Relaxed structures: Fm-3m Ca(110) on F-43m SiGe(110)

1 cell of Ca(110) on 1 of SiGe(110), with [1-10] along [1-10]; the film is strained by −0.4% and −0.4% in the plane and +0.3% along its normal. The learned potential PET-MAD placed the film on the substrate, for up to three pairs of terminations. DFT then relaxed up to 6 Å on each side of the interface, with the rest of the substrate held and the rest of the film rigid, and the same atoms of each slab alone.

The interface (Ca6Ge12H2Si12), relaxed in r2SCAN+rVV10:
32
Lattice="3.9106 0 0 0 5.5305 0 0 0 48" pbc="T T F"
H 0.014 0.519 7.283
H 1.962 3.64 7.253
Si 0.007 1.399 8.491
Ge 1.963 2.748 8.506
Ge 0.007 0.002 10.426
Si 1.961 4.153 10.425
Si 0.003 1.384 12.378
Ge 1.959 2.767 12.38
Ge 0 0 14.334
Si 1.955 4.148 14.334
Si 0 1.383 16.289
Ge 1.955 2.765 16.289
Ge 0 0 18.245
Si 1.955 4.148 18.245
Si 0 1.383 20.2
Ge 1.955 2.765 20.2
Ge 0 0 22.155
Si 1.955 4.148 22.155
Si 0 1.383 24.111
Ge 1.955 2.765 24.111
Si 1.952 4.143 26.078
Ge 3.907 5.526 26.051
Si 3.904 1.372 28.002
Ge 1.949 2.767 28.053
Ge 3.901 5.488 29.919
Si 1.944 4.091 30.1
Ca 1.945 1.5 31.36
Ca 3.87 4.311 32.811
Ca 1.802 1.544 35.05
Ca 3.719 4.304 36.967
Ca 1.757 1.532 38.904
Ca 3.708 4.298 40.805

The strained slab of Fm-3m Ca(110) alone (Ca6), relaxed in r2SCAN+rVV10:
6
Lattice="3.9106 0 0 0 5.5305 0 0 0 23.04" pbc="T T F"
Ca 1.71 1.54 6.632
Ca 3.672 4.306 8.564
Ca 1.727 1.543 10.498
Ca 3.684 4.311 12.493
Ca 1.722 1.539 14.43
Ca 3.672 4.304 16.332
